Monoclinic CaPdBr5 from first principles

This crystal was modelled from CaPdF5 (C2/c; itself a constructed crystal) by replacing F by Br.

How was it computed?
The geometry is from r2SCAN (our DFT code, 500 eV cutoff) under symmetry constraints. Values from the hybrid HSE06 (our DFT code) follow a separate relaxation.

Computing times, on virtual CPUs of a shared AMD EPYC server
Method | k-points | One run
r2SCAN (our DFT code) | 5×5×4 | 2.8 min on 1 CPU
r2SCAN+SOC (our DFT code) | 5×5×4 | 1.7 min on 4 CPUs
HSE06 (our DFT code) | 5×5×4 | 78 s on 8 CPUs
One run is the wall time to compute the 14-atom cell from scratch, at fixed geometry with those k-points, plus any analysis of its bands, orbitals and charges, which differs between methods.

An atom moved by 1.5 Å as the cell relaxed, so its bonds may not be those that it was built with. The cell's proportions changed by 64% as it relaxed. A machine-learned potential finds that this structure, once disturbed, distorts and gains at least 9 meV per atom. r2SCAN: This metal's phonons change too much with the k-mesh or smearing to give. The formation energy's elemental references include the Br2 molecule. HSE06 tends to make a metal's bands too wide and its moments too large, so a GGA is often nearer to measurement. The density of states is a broadened average over interpolated bands, and can be 20% or more from the value at the Fermi level itself.

Where are the atoms?
The crystal is monoclinic (C2/c). Its primitive cell in extended XYZ format, in Å:
14
Lattice="4.7194 -4.9071 -0.6526 4.7194 4.9071 -0.6526 -4.7662 0 9.8637" pbc="T T T"
Br 1.145 -4.791 6.745
Br 3.528 4.791 1.813
Br 1.776 -2.506 3.94
Br 2.897 2.506 4.619
Br 5.28 -2.506 -0.313
Br -0.607 2.506 8.872
Br 2.219 -0.574 0.892
Br 2.453 0.574 7.666
Br 4.836 -0.574 2.734
Br -0.164 0.574 5.824
Ca 1.145 -1.883 6.745
Ca 3.528 1.883 1.813
Pd -2.383 0 4.932
Pd 0 0 0

What does the calculation predict?
Formation energy (eV/atom): r2SCAN gives −1.288, HSE06 gives −1.169
Volume per atom (Å³): r2SCAN gives 30.45, HSE06 gives 31.16
Density of states within 0.4 eV of E_F (states/eV per atom): r2SCAN gives 0.12, HSE06 gives 0.10

It has no band gap in r2SCAN, and the states at the Fermi level are mainly Br p and Pd d. It has none in HSE06 either. VdW-DF2 in the program VASP disagrees on the density of states within 0.4 eV of E_F, giving 0.26 states/eV per atom.

What is known of its stability?
At 0 K, r2SCAN finds it unstable, with imaginary vibration at the zone centre (down to 48i cm⁻¹).